Relaxed surfaces of NbMo2O6 (P42/mnm)

Miller indices refer to the conventional cell with roughly a = 4.9 Å, c = 8.6 Å. A slab's termination, or an adsorbate's site, needn't be the most stable one. Unless it was free, the lattice is the bulk crystal's, which may come from another functional.

A (110) slab with H added as an adsorbate (1 H, 24 Mo, 12 Nb and 72 O atoms, net moment 0.4 μB), relaxed in RPBE with the first 72 atoms held:
109
Lattice="7.0182 0 0 0 17.269 0 0 0 24.8696" pbc="T T F"
O 3.509 4.353 6.074
O 3.509 12.987 6.074
O 3.509 1.537 6.253
O 3.509 10.171 6.253
O 3.509 7.157 6.43
O 3.509 15.791 6.43
Nb 3.509 0.119 7.42
Nb 3.509 8.754 7.42
O 1.375 2.944 7.511
O 5.643 2.944 7.511
Mo 3.509 3.191 7.506
O 1.362 5.746 7.549
O 5.656 5.746 7.549
O 1.469 8.617 7.484
O 5.549 8.617 7.484
O 1.375 11.579 7.511
O 5.643 11.579 7.511
Mo 3.509 11.826 7.506
O 1.362 14.38 7.549
O 5.656 14.38 7.549
O 1.469 17.251 7.484
O 5.549 17.251 7.484
Mo 0 1.317 7.72
Mo 3.509 5.613 7.682
Mo 0 9.952 7.72
Mo 3.509 14.248 7.682
Mo 0 7.332 7.809
Mo 0 15.967 7.809
Nb 0 4.324 7.928
Nb 0 12.958 7.928
O 3.509 1.312 9.084
O 3.509 9.946 9.084
O 3.509 4.244 9.211
O 3.509 7.105 9.181
O 3.509 12.879 9.211
O 3.509 15.739 9.181
O 0 1.458 9.61
O 0 10.092 9.61
O 0 7.241 9.687
O 0 15.875 9.687
O 0 4.287 9.792
O 0 12.922 9.792
Nb 0 0.14 11.185
Mo 3.509 1.241 11.185
Mo 0 2.709 11.185
O 2.107 2.758 11.185
O 4.911 2.758 11.185
Nb 3.509 4.316 11.185
O 2.074 5.712 11.185
O 4.944 5.712 11.185
Mo 0 5.846 11.185
Mo 3.509 7.317 11.185
O 1.967 8.582 11.185
O 5.052 8.582 11.185
Nb 0 8.775 11.185
Mo 3.509 9.875 11.185
Mo 0 11.343 11.185
O 2.107 11.393 11.185
O 4.911 11.393 11.185
Nb 3.509 12.95 11.185
O 2.074 14.347 11.185
O 4.944 14.347 11.185
Mo 0 14.48 11.185
Mo 3.509 15.951 11.185
O 1.967 17.217 11.185
O 5.052 17.217 11.185
O 0 4.287 12.577
O 0 12.922 12.577
O 0 7.241 12.682
O 0 15.875 12.682
O 0 1.458 12.76
O 0 10.092 12.76
O 3.511 4.246 13.183
O 3.513 7.069 13.192
O 3.51 12.908 13.177
O 3.516 1.406 13.314
O 3.511 9.935 13.283
O 3.511 15.803 13.286
Nb 0.007 4.233 14.445
Nb 0.003 13.014 14.443
Mo 0.003 15.828 14.547
Mo 0.003 1.457 14.644
Mo 0.005 7.314 14.563
Mo 0.005 9.927 14.646
Mo 3.504 5.587 14.695
Mo 3.514 14.215 14.736
Mo 3.512 3.066 14.764
O 1.373 5.707 14.792
O 5.659 5.703 14.826
O 1.376 11.565 14.82
O 5.649 11.564 14.82
O 1.455 2.919 14.919
O 1.489 8.589 14.86
O 5.539 8.593 14.859
Nb 3.515 8.734 14.92
Mo 3.512 11.799 14.865
O 1.426 14.366 14.895
O 5.596 14.365 14.89
Nb 3.511 0.008 14.96
O 5.575 2.931 14.958
O 1.384 17.248 14.956
O 5.645 17.244 14.96
O 3.522 7.117 15.92
O 3.513 15.776 16.039
O 3.522 1.494 16.062
O 3.513 10.139 16.103
O 3.513 12.926 16.32
O 3.392 4.36 16.412
H 4.166 4.376 17.002

A (110) slab with OH added as an adsorbate (1 H, 24 Mo, 12 Nb and 73 O atoms, net moment 0.7 μB), relaxed in RPBE with the first 72 atoms held:
110
Lattice="7.0182 0 0 0 17.269 0 0 0 24.8696" pbc="T T F"
O 3.509 4.353 6.074
O 3.509 12.987 6.074
O 3.509 1.537 6.253
O 3.509 10.171 6.253
O 3.509 7.157 6.43
O 3.509 15.791 6.43
Nb 3.509 0.119 7.42
Nb 3.509 8.754 7.42
O 1.375 2.944 7.511
O 5.643 2.944 7.511
Mo 3.509 3.191 7.506
O 1.362 5.746 7.549
O 5.656 5.746 7.549
O 1.469 8.617 7.484
O 5.549 8.617 7.484
O 1.375 11.579 7.511
O 5.643 11.579 7.511
Mo 3.509 11.826 7.506
O 1.362 14.38 7.549
O 5.656 14.38 7.549
O 1.469 17.251 7.484
O 5.549 17.251 7.484
Mo 0 1.317 7.72
Mo 3.509 5.613 7.682
Mo 0 9.952 7.72
Mo 3.509 14.248 7.682
Mo 0 7.332 7.809
Mo 0 15.967 7.809
Nb 0 4.324 7.928
Nb 0 12.958 7.928
O 3.509 1.312 9.084
O 3.509 9.946 9.084
O 3.509 4.244 9.211
O 3.509 7.105 9.181
O 3.509 12.879 9.211
O 3.509 15.739 9.181
O 0 1.458 9.61
O 0 10.092 9.61
O 0 7.241 9.687
O 0 15.875 9.687
O 0 4.287 9.792
O 0 12.922 9.792
Nb 0 0.14 11.185
Mo 3.509 1.241 11.185
Mo 0 2.709 11.185
O 2.107 2.758 11.185
O 4.911 2.758 11.185
Nb 3.509 4.316 11.185
O 2.074 5.712 11.185
O 4.944 5.712 11.185
Mo 0 5.846 11.185
Mo 3.509 7.317 11.185
O 1.967 8.582 11.185
O 5.052 8.582 11.185
Nb 0 8.775 11.185
Mo 3.509 9.875 11.185
Mo 0 11.343 11.185
O 2.107 11.393 11.185
O 4.911 11.393 11.185
Nb 3.509 12.95 11.185
O 2.074 14.347 11.185
O 4.944 14.347 11.185
Mo 0 14.48 11.185
Mo 3.509 15.951 11.185
O 1.967 17.217 11.185
O 5.052 17.217 11.185
O 0 4.287 12.577
O 0 12.922 12.577
O 0 7.241 12.682
O 0 15.875 12.682
O 0 1.458 12.76
O 0 10.092 12.76
O 3.511 4.252 13.148
O 3.483 1.325 13.227
O 3.508 7.106 13.19
O 3.512 12.871 13.163
O 3.496 15.725 13.172
O 3.504 9.945 13.287
Nb 0.031 4.303 14.44
Nb 0.017 12.944 14.441
Mo 6.999 7.326 14.561
Mo 7.005 9.944 14.649
Mo 7 16.001 14.566
O 5.479 17.229 14.648
Mo 3.532 5.608 14.682
Mo 3.523 14.244 14.676
Mo 6.982 1.241 14.781
O 1.362 2.916 14.778
O 5.625 2.954 14.78
Mo 3.524 3.186 14.837
O 1.342 5.749 14.835
O 5.645 5.73 14.807
O 1.342 14.372 14.8
O 5.655 14.363 14.782
O 1.486 17.226 14.801
Nb 3.486 0.109 14.893
O 1.454 8.608 14.888
O 5.533 8.611 14.878
Nb 3.491 8.742 14.946
O 1.373 11.567 14.865
O 5.635 11.579 14.861
Mo 3.52 11.813 14.869
O 3.506 7.149 15.94
O 3.527 15.78 15.906
O 3.553 1.52 16.066
O 3.504 10.158 16.117
O 3.5 4.325 16.281
O 3.51 12.973 16.295
O 6.91 1.225 16.71
H 6.131 1.592 17.164

A (110) slab (24 Mo, 12 Nb and 72 O atoms), relaxed in RPBE with the first 72 atoms held:
108
Lattice="7.0182 0 0 0 17.269 0 0 0 24.8696" pbc="T T F"
O 3.509 4.353 6.074
O 3.509 12.987 6.074
O 3.509 1.537 6.253
O 3.509 10.171 6.253
O 3.509 7.157 6.43
O 3.509 15.791 6.43
Nb 3.509 0.119 7.42
Nb 3.509 8.754 7.42
O 1.375 2.944 7.511
O 5.643 2.944 7.511
Mo 3.509 3.191 7.506
O 1.362 5.746 7.549
O 5.656 5.746 7.549
O 1.469 8.617 7.484
O 5.549 8.617 7.484
O 1.375 11.579 7.511
O 5.643 11.579 7.511
Mo 3.509 11.826 7.506
O 1.362 14.38 7.549
O 5.656 14.38 7.549
O 1.469 17.251 7.484
O 5.549 17.251 7.484
Mo 0 1.317 7.72
Mo 3.509 5.613 7.682
Mo 0 9.952 7.72
Mo 3.509 14.248 7.682
Mo 0 7.332 7.809
Mo 0 15.967 7.809
Nb 0 4.324 7.928
Nb 0 12.958 7.928
O 3.509 1.312 9.084
O 3.509 9.946 9.084
O 3.509 4.244 9.211
O 3.509 7.105 9.181
O 3.509 12.879 9.211
O 3.509 15.739 9.181
O 0 1.458 9.61
O 0 10.092 9.61
O 0 7.241 9.687
O 0 15.875 9.687
O 0 4.287 9.792
O 0 12.922 9.792
Nb 0 0.14 11.185
Mo 3.509 1.241 11.185
Mo 0 2.709 11.185
O 2.107 2.758 11.185
O 4.911 2.758 11.185
Nb 3.509 4.316 11.185
O 2.074 5.712 11.185
O 4.944 5.712 11.185
Mo 0 5.846 11.185
Mo 3.509 7.317 11.185
O 1.967 8.582 11.185
O 5.052 8.582 11.185
Nb 0 8.775 11.185
Mo 3.509 9.875 11.185
Mo 0 11.343 11.185
O 2.107 11.393 11.185
O 4.911 11.393 11.185
Nb 3.509 12.95 11.185
O 2.074 14.347 11.185
O 4.944 14.347 11.185
Mo 0 14.48 11.185
Mo 3.509 15.951 11.185
O 1.967 17.217 11.185
O 5.052 17.217 11.185
O 0 4.287 12.577
O 0 12.922 12.577
O 0 7.241 12.682
O 0 15.875 12.682
O 0 1.458 12.76
O 0 10.092 12.76
O 3.507 4.244 13.16
O 3.508 7.104 13.188
O 3.508 12.876 13.159
O 3.508 15.737 13.183
O 3.507 1.31 13.281
O 3.508 9.943 13.286
Nb 0 4.33 14.441
Nb 7.017 12.955 14.441
Mo 7.017 1.316 14.648
Mo 0 7.325 14.56
Mo 7.017 9.961 14.648
Mo -0.001 15.972 14.56
Mo 3.508 5.615 14.688
Mo 3.506 14.249 14.686
O 1.365 5.749 14.829
O 5.652 5.747 14.828
O 1.361 14.383 14.814
O 5.658 14.382 14.814
Nb 3.508 0.123 14.947
O 1.373 2.945 14.857
O 5.642 2.946 14.852
Mo 3.508 3.193 14.866
O 1.462 8.619 14.898
O 5.554 8.619 14.896
O 1.378 11.58 14.864
O 5.639 11.581 14.863
Mo 3.507 11.827 14.866
O 1.471 17.253 14.883
O 5.544 17.253 14.876
Nb 3.509 8.757 14.951
O 3.508 7.16 15.94
O 3.509 15.793 15.936
O 3.509 1.537 16.118
O 3.508 10.17 16.121
O 3.509 4.35 16.299
O 3.507 12.991 16.296

A (110) slab with OH added as an adsorbate (1 H, 24 Mo, 12 Nb and 73 O atoms, net moment 0.4 μB), relaxed in RPBE with the first 72 atoms held:
110
Lattice="7.0182 0 0 0 17.269 0 0 0 24.8696" pbc="T T F"
O 3.509 4.353 6.074
O 3.509 12.987 6.074
O 3.509 1.537 6.253
O 3.509 10.171 6.253
O 3.509 7.157 6.43
O 3.509 15.791 6.43
Nb 3.509 0.119 7.42
Nb 3.509 8.754 7.42
O 1.375 2.944 7.511
O 5.643 2.944 7.511
Mo 3.509 3.191 7.506
O 1.362 5.746 7.549
O 5.656 5.746 7.549
O 1.469 8.617 7.484
O 5.549 8.617 7.484
O 1.375 11.579 7.511
O 5.643 11.579 7.511
Mo 3.509 11.826 7.506
O 1.362 14.38 7.549
O 5.656 14.38 7.549
O 1.469 17.251 7.484
O 5.549 17.251 7.484
Mo 0 1.317 7.72
Mo 3.509 5.613 7.682
Mo 0 9.952 7.72
Mo 3.509 14.248 7.682
Mo 0 7.332 7.809
Mo 0 15.967 7.809
Nb 0 4.324 7.928
Nb 0 12.958 7.928
O 3.509 1.312 9.084
O 3.509 9.946 9.084
O 3.509 4.244 9.211
O 3.509 7.105 9.181
O 3.509 12.879 9.211
O 3.509 15.739 9.181
O 0 1.458 9.61
O 0 10.092 9.61
O 0 7.241 9.687
O 0 15.875 9.687
O 0 4.287 9.792
O 0 12.922 9.792
Nb 0 0.14 11.185
Mo 3.509 1.241 11.185
Mo 0 2.709 11.185
O 2.107 2.758 11.185
O 4.911 2.758 11.185
Nb 3.509 4.316 11.185
O 2.074 5.712 11.185
O 4.944 5.712 11.185
Mo 0 5.846 11.185
Mo 3.509 7.317 11.185
O 1.967 8.582 11.185
O 5.052 8.582 11.185
Nb 0 8.775 11.185
Mo 3.509 9.875 11.185
Mo 0 11.343 11.185
O 2.107 11.393 11.185
O 4.911 11.393 11.185
Nb 3.509 12.95 11.185
O 2.074 14.347 11.185
O 4.944 14.347 11.185
Mo 0 14.48 11.185
Mo 3.509 15.951 11.185
O 1.967 17.217 11.185
O 5.052 17.217 11.185
O 0 4.287 12.577
O 0 12.922 12.577
O 0 7.241 12.682
O 0 15.875 12.682
O 0 1.458 12.76
O 0 10.092 12.76
O 3.51 4.228 13.163
O 3.494 7.123 13.156
O 3.483 9.955 13.191
O 3.501 12.905 13.162
O 3.507 15.763 13.239
O 3.51 1.348 13.341
Nb 0.006 4.23 14.445
Nb 7.016 12.993 14.439
Mo 7.014 15.846 14.546
Mo 0 1.436 14.636
Mo 7.011 7.339 14.552
O 5.495 8.59 14.63
O 1.359 5.709 14.743
O 5.665 5.715 14.748
Mo 3.506 14.232 14.707
Mo 3.514 3.073 14.78
Mo 3.511 5.528 14.754
O 1.488 8.576 14.786
Mo 6.988 9.886 14.776
O 1.36 11.557 14.759
O 5.628 11.57 14.768
Mo 3.499 11.803 14.842
O 1.442 2.9 14.919
O 5.58 2.903 14.919
Nb 3.495 8.689 14.861
O 1.404 14.372 14.894
O 5.602 14.371 14.887
Nb 3.506 0.062 14.997
O 1.375 17.25 14.982
O 5.641 17.251 14.986
O 3.536 7.133 15.914
O 3.542 10.126 16.017
O 3.506 15.773 16.005
O 3.509 1.493 16.137
O 3.511 4.404 16.264
O 3.501 12.917 16.294
O 6.924 9.849 16.698
H 6.178 10.263 17.165

A (110) slab (24 Mo, 12 Nb and 72 O atoms, net moment 0.2 μB), relaxed in RPBE with the first 72 atoms held:
108
Lattice="7.0182 0 0 0 17.269 0 0 0 24.8696" pbc="T T F"
O 3.509 4.353 6.074
O 3.509 12.987 6.074
O 3.509 1.537 6.253
O 3.509 10.171 6.253
O 3.509 7.157 6.43
O 3.509 15.791 6.43
Nb 3.509 0.119 7.42
Nb 3.509 8.754 7.42
O 1.375 2.944 7.511
O 5.643 2.944 7.511
Mo 3.509 3.191 7.506
O 1.362 5.746 7.549
O 5.656 5.746 7.549
O 1.469 8.617 7.484
O 5.549 8.617 7.484
O 1.375 11.579 7.511
O 5.643 11.579 7.511
Mo 3.509 11.826 7.506
O 1.362 14.38 7.549
O 5.656 14.38 7.549
O 1.469 17.251 7.484
O 5.549 17.251 7.484
Mo 0 1.317 7.72
Mo 3.509 5.613 7.682
Mo 0 9.952 7.72
Mo 3.509 14.248 7.682
Mo 0 7.332 7.809
Mo 0 15.967 7.809
Nb 0 4.324 7.928
Nb 0 12.958 7.928
O 3.509 1.312 9.084
O 3.509 9.946 9.084
O 3.509 4.244 9.211
O 3.509 7.105 9.181
O 3.509 12.879 9.211
O 3.509 15.739 9.181
O 0 1.458 9.61
O 0 10.092 9.61
O 0 7.241 9.687
O 0 15.875 9.687
O 0 4.287 9.792
O 0 12.922 9.792
Nb 0 0.14 11.185
Mo 3.509 1.241 11.185
Mo 0 2.709 11.185
O 2.107 2.758 11.185
O 4.911 2.758 11.185
Nb 3.509 4.316 11.185
O 2.074 5.712 11.185
O 4.944 5.712 11.185
Mo 0 5.846 11.185
Mo 3.509 7.317 11.185
O 1.967 8.582 11.185
O 5.052 8.582 11.185
Nb 0 8.775 11.185
Mo 3.509 9.875 11.185
Mo 0 11.343 11.185
O 2.107 11.393 11.185
O 4.911 11.393 11.185
Nb 3.509 12.95 11.185
O 2.074 14.347 11.185
O 4.944 14.347 11.185
Mo 0 14.48 11.185
Mo 3.509 15.951 11.185
O 1.967 17.217 11.185
O 5.052 17.217 11.185
O 0 4.287 12.577
O 0 12.922 12.577
O 0 7.241 12.682
O 0 15.875 12.682
O 0 1.458 12.76
O 0 10.092 12.76
O 3.51 4.231 13.16
O 3.51 7.129 13.168
O 3.51 9.947 13.245
O 3.509 12.898 13.169
O 3.51 15.762 13.233
O 3.509 1.348 13.337
Nb 0.001 4.235 14.445
Nb 0 13.014 14.441
Mo 0 15.851 14.547
Mo 0 1.44 14.636
Mo 0.002 7.329 14.555
Mo 0.002 9.932 14.644
O 1.362 5.717 14.748
O 5.659 5.718 14.749
Mo 3.51 14.236 14.71
Mo 3.51 3.087 14.781
Mo 3.511 5.531 14.758
O 5.538 8.603 14.849
O 1.371 11.572 14.818
O 5.648 11.572 14.816
O 1.437 2.909 14.926
O 5.582 2.909 14.926
O 1.484 8.604 14.853
Nb 3.511 8.708 14.91
Mo 3.51 11.806 14.859
O 1.413 14.377 14.892
O 5.607 14.377 14.894
Nb 3.509 0.074 14.995
O 1.377 17.257 14.985
O 5.642 17.257 14.985
O 3.51 7.14 15.935
O 3.509 15.782 15.999
O 3.509 1.501 16.138
O 3.511 10.144 16.068
O 3.51 4.419 16.27
O 3.509 12.939 16.304
